Relaxed structures from a DFT study of these cases:
- an O vacancy with added NH near the interface of amorphous HfO2 on amorphous In2O3
- an O vacancy near the interface of amorphous HfO2 on amorphous In2O3

They can include metastable forms and reference structures, such as a clean host or a free molecule. Learned potentials proposed many of the starting structures, and made any amorphous part.

A periodic cell (HHf40In52NO157, charge +4), relaxed in r2SCAN:
251
Lattice="11 0 0 0 11 0 0 0 26.2338" pbc="T T T"
O 10.884 9.535 0.004
Hf 7.715 8.197 0.23
O 5.841 9.52 0.246
Hf 5.578 5.513 0.317
O 9.524 7.216 0.291
O 10.96 4.601 0.409
O 3.883 6.474 0.526
O 1.061 0.867 0.558
In 1.794 5.705 0.569
In 9.817 0.266 0.652
O 7.712 0.923 0.747
O 2.699 3.708 0.989
O 2.791 9.701 1.137
In 5.707 0.38 1.392
In 0.737 2.931 1.402
In 4.33 8.321 1.39
O 3.761 1.307 1.587
O 6.472 7.247 1.631
O 8.66 9.412 1.661
O 9.883 2.022 1.913
In 10.721 8.359 1.887
In 7.898 2.892 2.035
O 5.582 4.629 2.085
O 1.49 7.249 2.066
In 2.113 0.181 2.464
O 6.084 2.037 2.663
In 4.192 3.094 2.68
O 0.956 4.742 2.892
O 0.19 10.202 3.048
O 8.174 4.711 3.166
O 5.578 10.181 3.212
O 1.324 1.966 3.296
In 7.458 9.234 3.304
O 4.289 7.458 3.383
In 6.305 6.046 3.452
In 10.115 5.385 3.571
In 2.362 6.44 3.74
O 9.99 7.491 3.716
In 10.262 1.482 3.948
O 8.227 2.003 4.097
O 3.498 4.525 4.141
O 7.084 7.643 4.479
O 2.658 10.571 4.497
In 6.312 0.963 4.593
In 1.594 3.601 4.621
O 4.324 2.007 4.652
In 4.221 9.051 4.81
O 10.415 3.475 4.892
O 7.859 10.441 4.946
In 0.763 9.583 5
O 2.23 8.058 5.217
In 8.124 3.732 5.299
O 6.313 5.064 5.393
O 1.297 5.604 5.511
In 8.876 7.578 5.58
O 10.699 0.48 5.701
O 9.173 5.556 5.673
In 4.757 3.698 5.826
In 3.201 0.865 6.121
O 5.078 10.668 6.132
O 6.679 2.439 6.253
O 1.854 2.58 6.437
O 10.325 8.889 6.46
O 4.571 7.897 6.629
In 8.968 10.585 6.649
In 10.767 4.826 6.794
In 2.609 6.725 6.9
O 4.106 5.179 7.217
In 5.954 6.328 7.151
O 7.531 7.9 7.16
In 0.32 1.608 7.519
O 4.212 2.293 7.505
O 1.862 10.889 7.58
O 9.797 3.137 7.664
In 5.692 9.361 7.795
In 6.046 1.433 7.968
O 1.469 4.979 8.086
O 7.397 10.781 8.102
O 10.109 0.11 8.396
O 1.558 7.681 8.42
In 2.921 3.606 8.487
O 9.786 6.007 8.482
In 0.393 9.369 8.472
O 7.161 5.161 8.613
O 4.7 10.89 9.028
In 8.143 7.249 9.072
O 5.933 7.724 9.107
O 1.493 2.124 9.356
In 9.015 4.08 9.355
In 2.676 0.328 9.549
In 0.614 6.15 9.523
O 9.594 8.792 9.626
O 6.481 2.211 9.864
In 8.646 10.844 9.961
O 4.042 4.222 10.087
In 6.059 4.306 10.184
O 1.366 9.929 10.359
O 10.702 4.502 10.546
O 9.365 1.79 10.68
In 5.447 0.713 10.935
O 6.71 10.065 10.957
In 0.369 2.59 11.113
In 5.656 7.885 11.136
O 7.936 4.284 11.231
O 3.586 7.317 11.24
O 7.884 7.344 11.228
O 3.497 1.063 11.382
O 0.595 7.012 11.393
O 5.766 5.782 11.74
In 9.785 8.185 11.675
In 2.025 8.553 11.735
O 1.952 4.115 11.911
In 3.698 5.295 11.89
O 9.076 10.213 12.024
In 8.377 2.616 12.372
In 0.238 5.281 12.675
O 6.593 1.093 12.813
In 7.643 5.826 12.797
O 0.851 1.395 12.861
In 2.907 2.375 12.963
O 10.259 3.511 13.026
O 4.644 3.518 13.117
In 7.283 9.966 13.079
O 5.771 8.612 13.155
O 0.238 8.97 13.194
O 9.547 6.693 13.278
H 6.04 1.61 13.426
O 3.043 8.928 13.513
In 10.346 10.873 13.497
O 9.039 1.481 14.044
O 7.357 3.837 14.064
O 3.945 5.943 14.078
O 3.451 0.962 14.449
O 1.679 3.718 14.432
O 0.854 6.274 14.495
O 6.569 6.332 14.6
Hf 4.411 7.944 14.573
Hf 0.167 2.549 14.698
Hf 5.386 4.381 14.743
In 2.075 10.327 14.681
O 8.936 9.364 14.75
Hf 10.524 7.771 14.876
O 0.417 0.46 15.254
Hf 2.418 5.399 15.501
Hf 8.062 2.501 15.569
O 6.01 2.249 15.704
O 9.753 3.731 15.713
O 1.05 8.722 15.736
N 6.319 9.953 15.736
O 5.944 8.601 15.874
Hf 4.643 0.662 16.01
O 3.745 3.858 15.963
O 3.652 9.744 16.026
O 9.221 6.587 16.207
O 3.344 7.141 16.226
Hf 7.184 6.938 16.495
O 9.112 1.07 16.553
O 0.925 2.417 16.677
O 5.789 5.388 16.715
Hf 8.411 10.206 16.651
O 6.211 10.628 17.073
Hf 9.407 4.834 17.347
Hf 2.379 8.573 17.321
O 1.776 5.035 17.353
O 10.21 9.762 17.359
Hf 0.143 0.744 17.541
O 3.609 1.205 17.542
O 7.946 3.381 17.456
Hf 2.599 3.112 17.68
O 7.778 8.523 17.65
O 1.611 10.395 17.958
O 0.809 7.446 18.119
Hf 6.268 4.18 18.17
O 7.705 5.784 18.278
O 4.496 3.395 18.571
O 10.64 4.521 18.793
O 8.215 10.744 18.761
O 1.527 1.667 19.011
Hf 10.3 8.576 19.03
O 10.088 1.633 19.064
O 3.34 9.053 19.141
Hf 6.531 9.754 19.105
Hf 2.96 0.164 19.409
Hf 1.304 5.832 19.376
O 5.893 7.895 19.382
O 2.176 3.897 19.619
O 3.243 6.246 19.588
O 5.049 10.961 19.722
O 9.069 7.346 19.93
O 6.127 4.629 20.146
Hf 0.256 2.974 20.166
Hf 7.188 6.539 20.325
O 10.498 10.029 20.323
Hf 8.902 0.697 20.433
Hf 4.047 7.692 20.542
O 7.207 1.902 20.632
Hf 4.111 3.703 20.554
O 0.529 7.567 20.583
O 3.672 1.74 20.826
O 7.132 10.235 21.04
O 0.354 4.986 21.157
O 1.995 10.746 21.193
O 8.496 5.187 21.274
O 9.599 2.55 21.364
Hf 5.639 0.847 21.544
O 5.511 6.787 21.563
Hf 0.9 9.174 21.842
Hf 7.492 3.567 21.885
Hf 9.94 6.584 21.885
O 1.125 2.519 21.977
O 3.228 4.776 21.979
O 7.846 7.618 22.051
O 2.786 8.095 22.053
O 5.391 2.913 22.158
O 9.262 0.195 22.381
O 10.039 8.582 22.666
O 4.274 10.932 22.689
Hf 2.505 1.111 22.813
Hf 8.049 9.618 22.9
Hf 1.349 4.48 23.025
O 6.48 4.859 23.184
O 0.693 6.513 23.167
Hf 10.24 1.808 23.303
O 6.776 0.391 23.492
Hf 6.502 6.872 23.451
O 8.236 2.859 23.56
Hf 4.462 4.44 23.629
O 6.17 8.892 23.645
O 0.81 0.578 23.718
O 3.005 2.863 23.805
O 9.261 6.306 23.907
O 1.195 9.056 23.873
O 10.788 3.682 23.994
O 4.589 6.469 24.017
Hf 2.643 7.339 24.048
O 2.517 5.256 24.508
Hf 5.029 10.347 24.535
Hf 10.477 7.915 24.724
O 3.131 0.47 24.835
O 8.575 9.045 24.8
O 3.546 8.947 24.946
O 9.366 1.152 25.031
Hf 7.43 1.807 25.119
In 9.397 4.741 25.308
O 6.936 6.575 25.444
O 4.995 3.902 25.504
O 5.478 1.163 25.579
O 1.274 7.367 25.613
Hf 1.803 10.131 25.6
In 3.538 2.278 25.874
O 7.824 3.636 26.203

A periodic cell (HHf40In52NO157, charge +4), relaxed in r2SCAN:
251
Lattice="11 0 0 0 11 0 0 0 26.2338" pbc="T T T"
Hf 7.691 8.169 0.213
O 5.82 9.48 0.232
Hf 5.595 5.456 0.319
O 9.505 7.181 0.266
O 10.956 4.582 0.402
In 1.797 5.682 0.536
O 3.898 6.421 0.523
In 9.797 0.245 0.632
O 1.043 0.828 0.555
O 7.688 0.907 0.741
O 2.686 3.673 0.987
O 2.785 9.662 1.125
In 5.693 0.336 1.389
In 0.726 2.908 1.405
In 4.321 8.274 1.378
O 3.751 1.27 1.587
O 6.485 7.198 1.623
O 8.651 9.384 1.641
O 9.871 1.991 1.908
In 10.716 8.321 1.871
In 7.884 2.862 2.041
O 5.595 4.584 2.094
O 1.491 7.207 2.053
In 2.105 0.142 2.46
O 6.077 1.991 2.664
In 4.193 3.055 2.682
O 0.956 4.703 2.895
O 0.199 10.149 3.045
O 8.178 4.679 3.17
O 5.593 10.149 3.22
O 1.316 1.927 3.291
In 7.476 9.204 3.303
O 4.3 7.425 3.376
In 6.309 6.017 3.454
In 10.119 5.35 3.575
In 2.371 6.402 3.728
O 9.983 7.455 3.698
In 10.259 1.449 3.95
O 8.226 1.977 4.098
O 3.505 4.488 4.141
O 7.088 7.616 4.482
O 2.676 10.536 4.496
In 6.326 0.925 4.6
In 1.598 3.562 4.619
O 4.339 1.975 4.662
In 4.248 9.015 4.818
O 10.416 3.441 4.894
O 7.891 10.412 4.942
In 0.784 9.543 4.995
O 2.258 8.018 5.21
In 8.132 3.706 5.303
O 6.324 5.035 5.397
O 1.312 5.571 5.508
In 8.889 7.55 5.574
O 10.723 0.447 5.7
O 9.191 5.528 5.684
In 4.768 3.664 5.836
In 3.223 0.832 6.123
O 5.101 10.634 6.153
O 6.689 2.408 6.26
O 1.876 2.546 6.427
O 10.351 8.849 6.455
O 4.599 7.866 6.648
In 8.999 10.544 6.651
In 10.796 4.799 6.8
In 2.639 6.686 6.891
O 4.138 5.144 7.229
In 5.983 6.294 7.167
O 7.557 7.875 7.166
In 0.359 1.575 7.52
O 4.219 2.262 7.533
O 1.905 10.869 7.597
O 9.849 3.105 7.675
In 5.721 9.313 7.839
In 6.062 1.394 7.977
O 1.514 4.961 8.088
O 7.434 10.748 8.11
O 10.154 0.068 8.395
O 1.602 7.663 8.405
In 2.963 3.596 8.53
O 9.834 5.967 8.496
In 0.455 9.352 8.484
O 7.213 5.128 8.609
In 8.19 7.21 9.066
O 4.758 10.858 9.061
O 5.988 7.661 9.151
O 1.531 2.105 9.376
In 9.075 4.038 9.365
In 0.664 6.15 9.523
In 2.74 0.318 9.558
O 9.657 8.74 9.627
O 6.486 2.209 9.853
In 8.691 10.784 9.954
O 4.093 4.288 10.11
In 6.113 4.299 10.185
O 1.431 9.919 10.376
O 10.8 4.475 10.543
O 9.366 1.76 10.63
O 6.748 9.955 10.931
In 5.547 0.678 10.981
In 0.325 2.52 11.095
O 7.999 4.214 11.215
O 7.967 7.263 11.228
O 3.695 7.43 11.223
In 5.785 7.892 11.216
O 3.58 1.106 11.358
O 0.719 7.003 11.406
In 9.858 8.168 11.679
In 3.722 5.464 11.846
In 2.1 8.604 11.814
O 2.11 4.164 11.938
O 5.822 5.678 11.872
O 9.136 10.19 12.011
In 8.329 2.481 12.359
In 0.336 5.242 12.662
O 6.677 1.095 12.771
O 0.868 1.379 12.826
In 7.824 5.733 12.751
In 2.884 2.36 12.893
O 10.294 3.501 12.985
In 7.291 10.058 13.067
H 5.535 2.406 13.221
O 0.268 8.941 13.218
O 9.671 6.646 13.26
O 5.859 8.596 13.259
O 4.858 3.072 13.501
In 10.371 10.832 13.537
O 3.125 8.972 13.576
O 7.419 3.757 14.01
O 9.148 1.516 14.072
O 4.095 5.821 14.124
O 1.717 3.682 14.39
O 3.351 1.003 14.473
O 0.958 6.237 14.519
O 6.925 6.231 14.642
Hf 0.179 2.529 14.666
O 8.887 9.412 14.744
Hf 5.65 4.595 14.787
Hf 4.518 8.136 14.831
In 2.155 10.316 14.816
Hf 10.607 7.701 14.873
O 0.465 0.459 15.255
Hf 2.5 5.314 15.485
Hf 8.179 2.552 15.628
O 9.776 3.792 15.68
O 1.046 8.71 15.777
N 6.383 0.297 15.932
Hf 4.483 1.636 15.927
O 3.706 3.585 15.98
O 6.16 8.562 16.013
O 3.696 9.589 16.088
O 6.158 2.905 16.154
O 3.333 7.074 16.225
O 9.344 6.685 16.273
O 9.157 1.047 16.531
Hf 7.231 7.009 16.53
Hf 8.401 10.159 16.615
O 0.844 2.462 16.682
O 5.736 5.502 16.689
O 5.716 0.037 16.95
O 1.806 5.046 17.337
Hf 9.471 4.893 17.36
Hf 2.384 8.515 17.354
O 10.185 9.839 17.358
Hf 0.121 0.744 17.528
O 3.451 1.288 17.538
O 8.124 3.414 17.562
Hf 2.455 3.129 17.801
O 8.025 8.55 17.857
O 1.613 10.384 17.923
Hf 6.278 4.146 18.048
O 0.753 7.412 18.123
O 7.688 5.774 18.241
O 4.44 3.472 18.546
O 7.877 10.993 18.566
O 10.679 4.507 18.804
Hf 10.158 8.488 18.931
O 1.443 1.67 19.041
O 10.038 1.599 19.058
Hf 6.438 9.765 19.115
O 3.318 9.043 19.164
O 5.883 7.858 19.339
Hf 2.902 0.161 19.382
Hf 1.261 5.85 19.432
O 3.208 6.244 19.574
O 2.12 3.906 19.697
O 4.974 10.965 19.718
O 9.102 7.152 19.934
O 6.149 4.559 20.084
Hf 0.171 2.961 20.195
O 10.287 9.952 20.219
Hf 8.806 0.676 20.35
Hf 7.167 6.473 20.274
Hf 4.103 3.721 20.541
Hf 4.035 7.666 20.541
O 7.125 1.864 20.639
O 0.493 7.546 20.585
O 3.622 1.751 20.806
O 7.105 10.178 20.962
O 1.884 10.75 21.149
O 0.286 4.966 21.194
O 9.503 2.527 21.336
O 8.434 5.153 21.326
Hf 5.557 0.854 21.545
O 5.492 6.712 21.522
Hf 0.836 9.153 21.805
Hf 7.433 3.532 21.878
Hf 9.894 6.547 21.886
O 1.042 2.493 21.989
O 3.183 4.761 21.984
O 7.809 7.611 22.007
O 2.746 8.08 22.023
O 5.329 2.9 22.16
O 9.201 0.177 22.314
O 10.002 8.564 22.654
O 4.193 10.898 22.666
Hf 2.431 1.087 22.81
Hf 8.018 9.587 22.869
Hf 1.303 4.447 23.045
O 6.429 4.818 23.203
O 0.651 6.489 23.192
Hf 10.167 1.778 23.277
O 6.707 0.366 23.439
Hf 6.48 6.836 23.414
O 8.182 2.815 23.551
Hf 4.413 4.422 23.633
O 6.13 8.863 23.601
O 0.743 0.556 23.712
O 2.936 2.841 23.803
O 1.17 9.04 23.833
O 9.207 6.293 23.904
O 10.724 3.654 23.992
O 4.548 6.456 23.966
Hf 2.611 7.321 24.014
O 2.481 5.24 24.521
Hf 4.992 10.314 24.503
Hf 10.454 7.894 24.704
O 3.086 0.439 24.821
O 8.537 9.021 24.772
O 3.521 8.915 24.923
O 9.307 1.101 25.005
Hf 7.385 1.791 25.117
In 9.374 4.743 25.323
O 6.894 6.562 25.419
O 4.964 3.862 25.501
O 5.446 1.115 25.565
O 1.269 7.384 25.609
Hf 1.78 10.079 25.596
In 3.503 2.236 25.872
O 7.79 3.625 26.202
O 10.853 9.507 26.219

A periodic cell (HHf40In52NO157, charge +4), relaxed in r2SCAN:
251
Lattice="11 0 0 0 11 0 0 0 26.2338" pbc="T T T"
O 10.884 9.538 0.006
Hf 7.717 8.205 0.213
O 5.858 9.524 0.236
Hf 5.574 5.528 0.299
O 9.526 7.202 0.265
O 10.966 4.61 0.422
O 3.881 6.49 0.525
In 9.824 0.274 0.642
O 1.071 0.866 0.569
In 1.799 5.71 0.56
O 7.723 0.932 0.742
O 2.707 3.711 0.989
O 2.793 9.696 1.145
In 5.724 0.386 1.381
In 0.749 2.933 1.404
In 4.345 8.332 1.385
O 3.775 1.305 1.583
O 6.484 7.262 1.631
O 8.674 9.403 1.651
O 9.901 2.021 1.912
In 10.726 8.36 1.879
In 7.917 2.888 2.018
O 5.585 4.641 2.07
O 1.48 7.235 2.075
In 2.128 0.179 2.468
O 6.097 2.047 2.656
In 4.205 3.096 2.671
O 0.968 4.729 2.905
O 0.201 10.198 3.058
O 8.19 4.704 3.159
O 5.6 10.178 3.201
O 1.337 1.958 3.303
In 7.473 9.212 3.293
In 6.315 6.044 3.44
O 4.296 7.453 3.374
In 10.131 5.383 3.571
In 2.374 6.426 3.738
O 9.983 7.489 3.706
In 10.278 1.46 3.945
O 8.246 1.984 4.079
O 3.507 4.515 4.14
O 7.083 7.636 4.491
O 2.677 10.553 4.5
In 6.337 0.948 4.571
O 4.335 1.991 4.64
In 1.603 3.587 4.63
In 4.241 9.035 4.805
O 10.422 3.455 4.902
O 7.894 10.421 4.932
In 0.783 9.563 4.999
O 2.246 8.038 5.225
In 8.142 3.724 5.27
O 6.33 5.054 5.377
O 1.306 5.587 5.521
In 8.886 7.569 5.577
O 10.73 0.466 5.707
O 9.19 5.548 5.672
In 4.778 3.681 5.807
In 3.224 0.848 6.118
O 5.109 10.662 6.122
O 6.697 2.435 6.221
O 1.877 2.566 6.449
O 10.354 8.858 6.467
O 4.599 7.885 6.616
In 9.008 10.563 6.636
In 10.776 4.807 6.809
In 2.623 6.7 6.901
In 5.973 6.308 7.134
O 4.123 5.16 7.197
O 7.548 7.888 7.179
In 0.352 1.582 7.534
O 4.24 2.275 7.492
O 1.895 10.863 7.595
O 9.84 3.107 7.693
In 5.732 9.347 7.774
In 6.077 1.405 7.921
O 1.479 4.966 8.108
O 7.439 10.772 8.066
O 10.16 0.066 8.401
In 2.927 3.578 8.453
O 9.83 5.964 8.485
O 1.636 7.651 8.471
In 0.443 9.326 8.496
O 7.204 5.161 8.596
O 4.735 10.869 9.011
In 8.204 7.21 9.058
O 5.887 7.694 9.086
O 1.528 2.098 9.37
In 9.062 4.023 9.398
In 2.712 0.297 9.561
In 0.634 6.141 9.563
O 9.672 8.722 9.64
O 6.503 2.219 9.802
In 8.715 10.855 9.941
O 4.059 4.274 10.022
In 6.09 4.288 10.137
O 1.444 9.869 10.39
O 10.717 4.537 10.608
O 9.405 1.847 10.661
In 5.5 0.716 10.889
O 6.833 10.125 10.867
In 0.417 2.622 11.13
In 5.732 7.812 11.089
O 7.941 4.255 11.244
O 7.916 7.299 11.194
O 3.55 1.01 11.388
O 0.681 6.993 11.462
O 5.784 5.726 11.709
In 9.81 8.153 11.718
O 1.97 4.017 11.929
In 3.729 5.141 11.897
O 3.695 7.313 11.894
In 2.01 8.599 11.898
O 9.201 10.242 11.958
In 8.404 2.609 12.402
O 6.641 1.126 12.766
In 0.248 5.311 12.788
In 7.656 5.784 12.81
O 0.884 1.398 12.891
In 2.942 2.282 12.99
O 5.857 8.63 12.992
In 7.357 10.003 12.969
O 4.725 3.359 13.087
O 10.262 3.526 13.051
H 6.012 1.641 13.309
O 9.518 6.704 13.319
O 0.212 8.936 13.279
In 10.398 10.869 13.513
O 3.108 9.115 13.596
O 3.85 5.679 14.029
O 9.076 1.478 14.075
O 7.38 3.82 14.134
Hf 4.405 7.674 14.114
O 1.626 3.795 14.432
O 6.34 6.337 14.492
O 3.547 1.022 14.576
O 8.796 9.44 14.586
Hf 0.171 2.567 14.694
O 0.756 6.302 14.675
Hf 5.351 4.232 14.778
In 2.183 10.422 14.853
Hf 10.484 7.879 15.062
O 0.423 0.478 15.305
Hf 2.396 5.414 15.534
O 5.819 8.705 15.524
N 6.264 9.9 15.521
Hf 8.089 2.444 15.635
O 1.152 8.777 15.727
O 6.02 2.363 15.84
O 9.749 3.667 15.766
O 3.678 3.793 15.988
O 3.406 7.234 15.995
O 9.025 6.461 16.104
Hf 4.694 0.701 16.212
Hf 7.061 6.843 16.398
O 3.576 9.978 16.42
Hf 8.3 10.058 16.55
O 9.107 0.912 16.591
O 0.944 2.467 16.688
O 5.783 5.26 16.677
O 9.906 8.919 16.91
Hf 2.405 8.542 17.305
O 6.313 10.87 17.259
Hf 9.369 4.844 17.361
O 1.855 5.098 17.415
Hf 0.115 0.865 17.54
O 8.008 3.323 17.528
O 7.295 8.475 17.47
O 3.572 1.258 17.7
Hf 2.601 3.149 17.735
O 0.813 7.428 18.109
O 1.23 10.267 18.091
Hf 6.298 4.109 18.188
O 7.638 5.766 18.26
O 4.485 3.45 18.589
O 8.571 10.29 18.748
O 10.654 4.551 18.777
O 1.463 1.675 19.029
O 10.015 1.677 19.044
Hf 10.319 8.682 18.975
Hf 6.564 9.768 19.051
O 3.213 9.058 19.185
Hf 2.899 0.146 19.435
Hf 1.301 5.872 19.393
O 5.86 7.986 19.483
O 3.247 6.28 19.608
O 2.163 3.91 19.663
O 9.065 7.409 19.812
O 5 10.854 19.795
O 6.147 4.616 20.148
Hf 0.223 3.006 20.178
Hf 7.186 6.562 20.285
Hf 8.945 0.621 20.441
O 10.536 10.074 20.404
O 7.218 1.888 20.559
Hf 4.108 3.715 20.569
O 0.506 7.589 20.583
Hf 4.047 7.726 20.574
O 3.668 1.74 20.799
O 7.215 10.303 20.983
O 0.328 5.004 21.17
O 8.492 5.215 21.239
O 1.998 10.771 21.242
O 9.588 2.54 21.36
Hf 5.643 0.845 21.514
O 5.512 6.747 21.564
Hf 7.5 3.562 21.835
Hf 0.894 9.183 21.846
Hf 9.931 6.615 21.862
O 1.109 2.54 21.992
O 3.223 4.787 21.996
O 7.854 7.643 22
O 5.401 2.906 22.133
O 2.789 8.101 22.087
O 9.268 0.217 22.4
O 10.036 8.599 22.672
O 4.283 10.966 22.699
Hf 2.503 1.129 22.831
Hf 8.047 9.631 22.895
Hf 1.338 4.505 23.032
O 6.495 4.842 23.178
O 0.667 6.532 23.182
Hf 10.244 1.838 23.308
Hf 6.538 6.854 23.422
O 6.786 0.376 23.483
O 8.222 2.843 23.523
Hf 4.474 4.45 23.626
O 6.173 8.883 23.614
O 0.815 0.614 23.757
O 3.017 2.878 23.814
O 9.221 6.33 23.878
O 1.195 9.075 23.883
O 10.77 3.717 24.002
O 4.617 6.467 24.038
Hf 2.661 7.354 24.064
O 2.516 5.274 24.514
Hf 5.043 10.355 24.52
Hf 10.484 7.926 24.711
O 3.143 0.473 24.845
O 8.578 9.063 24.794
O 9.373 1.177 25.035
O 3.559 8.956 24.954
Hf 7.439 1.826 25.103
In 9.399 4.798 25.326
O 6.943 6.582 25.437
O 5.003 3.907 25.503
O 5.494 1.169 25.568
O 1.278 7.383 25.617
Hf 1.808 10.142 25.604
In 3.553 2.283 25.872
O 7.839 3.647 26.19

A periodic cell (HHf40In52NO157, charge +4), relaxed in r2SCAN:
251
Lattice="11 0 0 0 11 0 0 0 26.2338" pbc="T T T"
Hf 7.717 8.186 0.21
Hf 5.628 5.477 0.313
O 9.527 7.191 0.262
O 5.847 9.504 0.254
O 10.974 4.595 0.413
In 1.818 5.688 0.527
O 3.922 6.437 0.498
In 9.819 0.261 0.646
O 1.062 0.853 0.568
O 7.715 0.927 0.745
O 2.707 3.694 0.983
O 2.791 9.684 1.133
In 5.715 0.365 1.396
In 0.746 2.921 1.406
In 4.321 8.291 1.352
O 3.768 1.291 1.587
O 6.511 7.207 1.616
O 8.672 9.395 1.643
O 9.894 2.01 1.919
In 10.739 8.333 1.863
In 7.907 2.875 2.031
O 1.509 7.215 2.044
O 5.598 4.602 2.087
In 2.123 0.163 2.464
O 6.095 2.02 2.671
In 4.204 3.072 2.679
O 0.967 4.711 2.9
O 0.207 10.169 3.04
O 8.192 4.69 3.166
O 5.605 10.173 3.228
O 1.333 1.942 3.302
In 7.481 9.213 3.291
In 6.315 6.032 3.442
O 4.306 7.441 3.354
In 10.133 5.365 3.573
In 2.379 6.407 3.72
O 10.007 7.473 3.7
In 10.274 1.457 3.953
O 8.242 1.977 4.095
O 3.509 4.501 4.137
O 7.095 7.628 4.475
O 2.677 10.541 4.5
In 6.335 0.935 4.592
In 1.607 3.574 4.626
O 4.331 1.979 4.651
In 4.248 9.027 4.794
O 10.424 3.447 4.904
O 7.899 10.411 4.937
In 0.78 9.54 4.981
O 2.253 8.022 5.198
In 8.132 3.717 5.283
O 6.325 5.045 5.377
O 1.3 5.579 5.504
In 8.891 7.559 5.566
O 10.735 0.446 5.702
O 9.187 5.538 5.673
In 4.777 3.667 5.817
In 3.22 0.835 6.122
O 5.106 10.653 6.144
O 6.689 2.423 6.242
O 1.874 2.558 6.446
O 10.358 8.845 6.458
O 4.594 7.88 6.61
In 9.007 10.549 6.641
In 10.777 4.783 6.795
In 2.623 6.692 6.878
In 5.964 6.302 7.132
O 4.121 5.153 7.191
O 7.545 7.878 7.161
In 0.356 1.567 7.531
O 4.228 2.267 7.508
O 1.906 10.867 7.609
O 9.841 3.087 7.685
In 5.718 9.334 7.799
In 6.061 1.393 7.95
O 1.486 4.966 8.081
O 7.435 10.759 8.079
O 10.155 0.057 8.395
O 1.639 7.659 8.443
In 2.926 3.58 8.464
O 9.823 5.932 8.48
In 0.456 9.338 8.48
O 7.206 5.135 8.576
In 8.195 7.178 9.027
O 5.894 7.665 9.092
O 4.745 10.868 9.053
O 1.531 2.097 9.373
In 9.067 3.981 9.399
In 0.63 6.148 9.515
In 2.734 0.315 9.581
O 9.657 8.716 9.608
O 6.478 2.219 9.822
In 8.695 10.817 9.937
O 4.054 4.321 10.019
In 6.089 4.299 10.128
O 1.429 9.896 10.377
O 9.395 1.812 10.629
O 10.772 4.492 10.564
O 6.787 10.016 10.873
In 5.53 0.702 10.965
In 0.402 2.555 11.131
In 5.808 7.876 11.117
O 7.952 4.21 11.237
O 7.936 7.23 11.162
O 3.56 1.05 11.418
O 0.69 6.994 11.41
O 5.779 5.715 11.719
In 9.783 8.15 11.664
In 3.697 5.287 11.837
O 3.746 7.413 11.848
O 2.041 4.029 11.945
In 2.002 8.614 11.862
O 9.165 10.223 11.973
In 8.339 2.504 12.378
In 0.261 5.237 12.649
O 6.657 1.141 12.767
In 7.681 5.731 12.779
O 0.877 1.358 12.874
O 10.267 3.478 13.007
In 7.313 10.134 13.023
In 2.903 2.253 13.059
H 5.476 2.476 13.083
O 5.946 8.611 13.094
O 4.821 3.209 13.193
O 0.141 8.895 13.233
O 9.553 6.653 13.256
In 10.377 10.843 13.527
O 2.976 9.095 13.609
O 3.955 5.661 14.028
O 9.107 1.499 14.105
O 7.362 3.801 14.106
Hf 4.442 7.799 14.17
O 1.689 3.675 14.424
O 0.838 6.227 14.497
O 6.541 6.272 14.524
O 3.558 0.981 14.668
Hf 0.149 2.542 14.709
O 8.696 9.539 14.717
Hf 5.442 4.39 14.862
Hf 10.56 7.697 14.871
In 2.188 10.405 14.963
O 0.428 0.464 15.267
N 4.901 9.521 15.441
Hf 2.43 5.364 15.498
Hf 8.124 2.538 15.632
O 9.77 3.783 15.715
O 1.06 8.719 15.732
O 5.658 8.404 15.872
O 6.058 2.537 16.023
O 3.718 3.828 15.996
O 3.245 7.218 15.991
O 9.161 6.639 16.14
Hf 4.88 0.784 16.215
Hf 7.08 6.979 16.43
O 3.864 9.821 16.431
O 9.16 1.094 16.62
Hf 8.42 10.224 16.636
O 0.917 2.425 16.689
O 5.754 5.384 16.702
O 6.486 10.93 17.191
Hf 9.411 4.928 17.346
O 10.235 9.759 17.284
O 1.774 5.073 17.354
Hf 2.293 8.424 17.358
Hf 0.143 0.745 17.546
O 8.064 3.424 17.524
O 7.703 8.537 17.529
O 3.675 1.26 17.642
Hf 2.589 3.12 17.698
O 1.699 10.404 17.765
Hf 6.291 4.133 18.13
O 0.675 7.438 18.113
O 7.653 5.828 18.214
O 4.473 3.477 18.568
O 10.625 4.537 18.794
O 8.466 10.408 18.911
O 1.505 1.63 19.017
Hf 10.192 8.685 19.049
Hf 6.553 9.807 19.011
O 10.072 1.615 19.089
O 3.183 9.029 19.181
Hf 2.945 0.133 19.387
Hf 1.249 5.842 19.4
O 5.87 7.971 19.361
O 3.184 6.316 19.506
O 2.149 3.9 19.623
O 5.002 10.873 19.756
O 9.018 7.377 19.898
O 6.158 4.608 20.103
Hf 0.235 2.968 20.164
Hf 7.159 6.553 20.275
O 10.631 10.07 20.345
Hf 8.894 0.692 20.471
Hf 4.116 3.693 20.546
Hf 4.037 7.707 20.513
O 7.203 1.901 20.576
O 0.477 7.555 20.577
O 3.684 1.738 20.79
O 7.12 10.296 21.037
O 0.328 4.983 21.166
O 8.473 5.215 21.247
O 2.035 10.748 21.223
O 9.58 2.573 21.374
Hf 5.628 0.835 21.518
O 5.502 6.764 21.513
Hf 0.922 9.158 21.82
Hf 7.493 3.574 21.854
Hf 9.915 6.601 21.874
O 1.11 2.518 21.976
O 3.22 4.782 21.956
O 7.825 7.639 22.03
O 2.793 8.08 22.041
O 5.398 2.916 22.133
O 9.275 0.199 22.389
O 10.037 8.594 22.648
O 4.287 10.96 22.706
Hf 2.494 1.109 22.816
Hf 8.031 9.625 22.895
Hf 1.34 4.488 23.016
O 6.476 4.859 23.164
O 0.691 6.527 23.158
Hf 10.237 1.832 23.314
Hf 6.489 6.871 23.415
O 6.79 0.386 23.518
O 8.215 2.857 23.545
Hf 4.459 4.442 23.609
O 6.159 8.892 23.635
O 0.809 0.611 23.756
O 3.01 2.868 23.791
O 9.261 6.315 23.89
O 1.2 9.072 23.86
O 10.779 3.705 23.996
O 4.574 6.475 23.963
Hf 2.646 7.345 24.033
O 2.514 5.259 24.501
Hf 5.033 10.353 24.536
Hf 10.483 7.924 24.699
O 3.134 0.469 24.841
O 8.578 9.049 24.789
O 3.551 8.944 24.946
O 9.367 1.181 25.042
Hf 7.426 1.817 25.111
In 9.4 4.78 25.33
O 6.93 6.58 25.409
O 5.006 3.895 25.48
O 5.48 1.161 25.59
O 1.278 7.373 25.603
Hf 1.802 10.132 25.596
In 3.549 2.276 25.866
O 7.809 3.669 26.208
O 10.881 9.527 26.227
